Relaxed point defects in GaN (P63mc)

Each is one defect in a periodic cell, named by the atoms that it adds and removes. Nearby atoms may have rearranged, and its site needn't be the most stable one. Unless it was free, the lattice is the bulk crystal's, which may come from another functional.

Co in place of one Ga atom (CoGa35N36, atomic moments summing to 3.7 μB), loosely relaxed in r2SCAN:
72
Lattice="9.5494 0 0 4.7747 8.27 0 0 0 10.3669" pbc="T T T"
Ga 4.786 4.595 0
Ga 7.964 4.595 0.001
Ga 11.161 4.597 0.007
Ga 12.742 7.339 0.009
Ga 6.372 7.355 0
Ga 9.557 7.352 0
N 3.186 1.838 1.949
N 6.364 1.838 1.948
N 9.543 1.847 1.944
N 4.778 4.594 1.953
N 7.958 4.598 1.952
N 11.145 4.595 1.958
N 12.736 7.35 1.959
N 6.369 7.352 1.951
N 9.553 7.35 1.953
Ga 1.588 0.925 2.576
Ga 4.775 0.918 2.588
Ga 7.955 0.922 2.586
Ga 3.187 3.674 2.592
Ga 6.37 3.674 2.591
Ga 9.548 3.681 2.591
Ga 4.78 6.431 2.592
Ga 7.96 6.435 2.59
Ga 11.144 6.432 2.594
N 1.596 0.923 4.535
N 4.782 0.921 4.541
N 7.965 0.921 4.541
N 3.19 3.68 4.544
N 6.374 3.679 4.544
N 9.556 3.68 4.546
N 4.781 6.435 4.545
N 7.965 6.435 4.543
N 11.148 6.435 4.548
Ga 3.188 1.84 5.176
Ga 6.373 1.84 5.181
Ga 9.556 1.841 5.18
Ga 4.782 4.597 5.183
Ga 7.964 4.598 5.186
Ga 11.148 4.597 5.186
Ga 6.373 7.356 5.18
Ga 9.556 7.355 5.183
Ga 12.74 7.355 5.185
N 3.19 1.838 7.128
N 6.371 1.836 7.135
N 9.552 1.836 7.13
N 4.78 4.592 7.135
N 7.964 4.591 7.14
N 11.144 4.59 7.14
N 6.37 7.348 7.132
N 9.554 7.349 7.135
N 12.737 7.349 7.139
Ga 1.597 0.92 7.764
Ga 4.778 0.917 7.77
Ga 7.964 0.919 7.777
Ga 3.189 3.673 7.774
Ga 6.371 3.673 7.774
Ga 9.554 3.668 7.784
Ga 4.78 6.43 7.774
Ga 7.963 6.431 7.774
Ga 11.144 6.43 7.776
N 1.592 0.925 9.71
N 4.782 0.92 9.724
N 7.967 0.899 9.736
N 3.197 3.676 9.726
N 6.376 3.675 9.725
N 9.573 3.683 9.741
N 4.786 6.432 9.727
N 7.967 6.436 9.725
N 11.147 6.433 9.728
Ga 3.184 1.84 10.365
Ga 6.379 1.84 10.365
Co 9.549 1.841 10.36

Co in place of one Ga atom (CoGa35N36, charge +2), relaxed in r2SCAN:
72
Lattice="9.5494 0 0 4.7747 8.27 0 0 0 10.3669" pbc="T T T"
Ga 3.205 1.88 0.016
Ga 6.345 1.878 0.014
Ga 4.781 4.599 0.001
Ga 7.925 4.6 0.009
Ga 11.185 4.593 0.013
Ga 6.354 7.319 0.012
Ga 12.753 7.314 0.014
Ga 9.549 7.352 0.006
N 9.55 1.831 1.793
N 3.187 1.84 1.944
N 6.359 1.841 1.942
N 4.774 4.593 1.946
N 7.951 4.593 1.939
N 11.147 4.591 1.941
N 6.365 7.342 1.941
N 9.549 7.348 1.948
N 12.733 7.341 1.943
Ga 1.624 0.896 2.565
Ga 4.774 0.909 2.597
Ga 7.921 0.896 2.567
Ga 3.188 3.677 2.601
Ga 6.36 3.678 2.599
Ga 9.547 3.709 2.564
Ga 4.775 6.424 2.599
Ga 7.963 6.432 2.595
Ga 11.133 6.431 2.596
N 1.587 0.924 4.506
N 4.777 0.921 4.543
N 7.966 0.923 4.507
N 3.185 3.677 4.545
N 6.37 3.677 4.545
N 9.551 3.669 4.506
N 4.779 6.436 4.544
N 7.96 6.433 4.542
N 11.145 6.433 4.542
Ga 9.551 1.839 5.144
Ga 3.184 1.841 5.169
Ga 6.37 1.841 5.169
Ga 4.777 4.597 5.177
Ga 7.96 4.595 5.171
Ga 11.144 4.594 5.169
Ga 6.368 7.353 5.171
Ga 9.552 7.353 5.177
Ga 12.736 7.352 5.169
N 3.172 1.833 7.137
N 6.37 1.832 7.139
N 9.545 1.834 7.096
N 4.773 4.592 7.127
N 7.964 4.588 7.141
N 11.132 4.588 7.138
N 9.548 7.349 7.129
N 6.364 7.359 7.141
N 12.731 7.356 7.137
Ga 1.574 0.929 7.728
Ga 7.968 0.924 7.725
Ga 9.549 3.655 7.726
Ga 4.772 0.912 7.751
Ga 3.186 3.677 7.755
Ga 6.36 3.677 7.756
Ga 4.773 6.426 7.756
Ga 7.962 6.434 7.756
Ga 11.134 6.433 7.752
N 4.774 0.918 9.716
N 3.192 3.681 9.71
N 6.368 3.68 9.711
N 4.778 6.434 9.712
N 7.963 6.436 9.715
N 11.14 6.433 9.716
N 1.49 0.993 9.764
N 8.052 0.977 9.761
N 9.559 3.554 9.753
Co 9.541 1.836 10.344

Co in place of one Ga atom (CoGa35N36, charge -2), loosely relaxed in r2SCAN:
72
Lattice="9.5494 0 0 4.7747 8.27 0 0 0 10.3669" pbc="T T T"
Ga 6.424 1.825 0.003
Ga 4.794 4.601 0.001
Ga 12.756 7.398 0.003
Co 9.654 1.786 0.181
N 3.17 1.837 1.956
N 6.349 1.834 1.963
N 4.773 4.596 1.957
N 7.953 4.598 1.954
N 11.133 4.595 1.962
N 12.721 7.347 1.966
N 6.362 7.355 1.952
N 9.545 7.351 1.953
N 9.496 1.834 2.142
Ga 1.557 0.929 2.587
Ga 4.76 0.92 2.585
Ga 7.936 0.914 2.624
Ga 3.174 3.675 2.581
Ga 6.369 3.671 2.587
Ga 9.536 3.666 2.602
Ga 4.769 6.44 2.583
Ga 7.949 6.432 2.577
Ga 11.135 6.426 2.587
N 4.778 0.918 4.542
N 3.189 3.684 4.537
N 6.369 3.677 4.544
N 4.775 6.434 4.539
N 7.963 6.436 4.535
N 11.141 6.436 4.545
N 1.606 0.918 4.557
N 7.934 0.909 4.584
N 9.553 3.697 4.568
Ga 3.191 1.844 5.182
Ga 6.362 1.84 5.207
Ga 9.543 1.841 5.173
Ga 4.781 4.599 5.189
Ga 7.961 4.601 5.198
Ga 11.145 4.601 5.194
Ga 6.371 7.351 5.182
Ga 9.552 7.353 5.192
Ga 12.732 7.351 5.203
N 3.204 1.849 7.119
N 6.37 1.839 7.15
N 9.557 1.839 7.111
N 4.784 4.596 7.141
N 7.958 4.595 7.139
N 11.157 4.599 7.134
N 6.371 7.339 7.119
N 12.737 7.35 7.147
N 9.554 7.352 7.144
Ga 1.598 0.924 7.766
Ga 4.78 0.923 7.8
Ga 7.986 0.932 7.827
Ga 3.189 3.677 7.781
Ga 6.377 3.674 7.791
Ga 9.56 3.662 7.81
Ga 4.78 6.438 7.783
Ga 7.958 6.429 7.799
Ga 11.148 6.43 7.804
N 1.662 0.908 9.644
N 4.788 0.93 9.749
N 7.989 0.929 9.745
N 3.207 3.688 9.73
N 6.38 3.674 9.741
N 9.58 3.661 9.71
N 4.784 6.434 9.731
N 7.958 6.427 9.743
N 11.158 6.431 9.749
Ga 6.366 7.403 10.349
Ga 3.161 1.839 10.354
Ga 8.017 4.557 10.355
Ga 11.124 4.565 10.361
Ga 9.555 7.35 10.359

Co in place of one Ga atom (CoGa35N36, charge -1, atomic moments summing to 2.8 μB), loosely relaxed in r2SCAN:
72
Lattice="9.5494 0 0 4.7747 8.27 0 0 0 10.3669" pbc="T T T"
Co 9.556 1.839 0.001
N 9.553 7.349 1.949
N 3.188 1.836 1.954
N 6.368 1.836 1.954
N 9.552 1.836 2.009
N 4.779 4.593 1.953
N 7.962 4.595 1.953
N 11.145 4.595 1.954
N 6.371 7.349 1.953
N 12.735 7.349 1.954
Ga 1.582 0.925 2.585
Ga 4.778 0.919 2.582
Ga 7.974 0.925 2.586
Ga 3.184 3.672 2.583
Ga 6.373 3.673 2.584
Ga 9.553 3.659 2.585
Ga 4.779 6.435 2.584
Ga 7.96 6.43 2.583
Ga 11.145 6.43 2.583
N 4.781 0.92 4.539
N 3.191 3.678 4.539
N 6.372 3.678 4.54
N 4.781 6.433 4.54
N 7.965 6.435 4.54
N 11.147 6.435 4.54
N 1.603 0.918 4.551
N 7.96 0.918 4.552
N 9.556 3.684 4.551
Ga 3.189 1.839 5.182
Ga 6.372 1.839 5.183
Ga 9.556 1.841 5.183
Ga 4.781 4.597 5.182
Ga 7.965 4.597 5.183
Ga 11.147 4.597 5.183
Ga 6.374 7.354 5.183
Ga 9.556 7.354 5.182
Ga 12.738 7.354 5.184
N 3.19 1.839 7.129
N 6.366 1.839 7.13
N 9.552 1.836 7.131
N 4.778 4.593 7.134
N 7.957 4.595 7.13
N 11.148 4.594 7.13
N 6.369 7.346 7.13
N 9.553 7.35 7.134
N 12.736 7.345 7.13
Ga 1.594 0.919 7.793
Ga 4.777 0.92 7.781
Ga 7.961 0.918 7.792
Ga 3.185 3.673 7.778
Ga 6.371 3.673 7.778
Ga 9.553 3.673 7.794
Ga 4.778 6.433 7.778
Ga 7.959 6.43 7.781
Ga 11.146 6.429 7.781
N 1.639 0.901 9.713
N 4.784 0.924 9.728
N 7.927 0.899 9.714
N 3.195 3.68 9.727
N 6.372 3.681 9.728
N 9.558 3.723 9.713
N 4.783 6.432 9.728
N 7.966 6.435 9.727
N 11.15 6.434 9.728
Ga 3.179 1.834 10.361
Ga 6.387 1.835 10.361
Ga 4.782 4.597 10.364
Ga 7.979 4.591 10.36
Ga 11.137 4.589 10.361
Ga 6.375 7.369 10.36
Ga 9.557 7.354 10.358
Ga 12.741 7.368 10.362

Co in place of one Ga atom (CoGa35N36, charge +1, atomic moments summing to 4.5 μB), relaxed in r2SCAN:
72
Lattice="9.5494 0 0 4.7747 8.27 0 0 0 10.3669" pbc="T T T"
Co 9.556 1.84 0.002
Ga 3.205 1.858 0.01
Ga 6.361 1.856 0.009
Ga 4.784 4.599 0.004
Ga 7.948 4.602 0.007
Ga 11.17 4.601 0.01
Ga 6.37 7.336 0.008
Ga 12.746 7.335 0.009
Ga 9.556 7.354 0.006
N 9.552 1.835 1.898
N 7.96 4.594 1.95
N 3.189 1.838 1.952
N 6.369 1.839 1.951
N 4.779 4.593 1.953
N 11.147 4.593 1.951
N 6.37 7.347 1.95
N 9.554 7.35 1.954
N 12.737 7.347 1.951
Ga 1.616 0.905 2.588
Ga 4.778 0.913 2.598
Ga 7.939 0.905 2.59
Ga 3.19 3.677 2.6
Ga 6.368 3.677 2.599
Ga 9.552 3.698 2.588
Ga 4.779 6.427 2.599
Ga 7.965 6.433 2.597
Ga 11.141 6.433 2.598
N 1.594 0.923 4.534
N 4.781 0.922 4.547
N 7.968 0.923 4.535
N 3.19 3.678 4.548
N 6.374 3.678 4.548
N 9.556 3.674 4.534
N 4.782 6.436 4.547
N 7.964 6.434 4.546
N 11.149 6.434 4.547
Ga 3.189 1.841 5.181
Ga 6.372 1.842 5.182
Ga 9.556 1.84 5.176
Ga 4.781 4.597 5.183
Ga 7.964 4.597 5.182
Ga 11.148 4.597 5.181
Ga 6.372 7.353 5.182
Ga 9.556 7.354 5.184
Ga 12.74 7.352 5.182
N 3.184 1.835 7.139
N 6.371 1.836 7.14
N 9.551 1.835 7.128
N 4.778 4.593 7.135
N 7.964 4.591 7.141
N 11.142 4.591 7.14
N 9.553 7.35 7.136
N 6.369 7.353 7.141
N 12.736 7.351 7.14
Ga 1.591 0.921 7.754
Ga 4.778 0.915 7.767
Ga 7.963 0.919 7.755
Ga 3.189 3.676 7.767
Ga 6.367 3.676 7.768
Ga 9.554 3.668 7.754
Ga 4.778 6.428 7.769
Ga 7.964 6.432 7.768
Ga 11.141 6.432 7.767
N 1.572 0.946 9.742
N 4.781 0.919 9.724
N 7.985 0.935 9.742
N 9.564 3.641 9.74
N 3.193 3.68 9.722
N 6.374 3.679 9.722
N 4.783 6.436 9.723
N 7.969 6.436 9.724
N 11.146 6.435 9.724
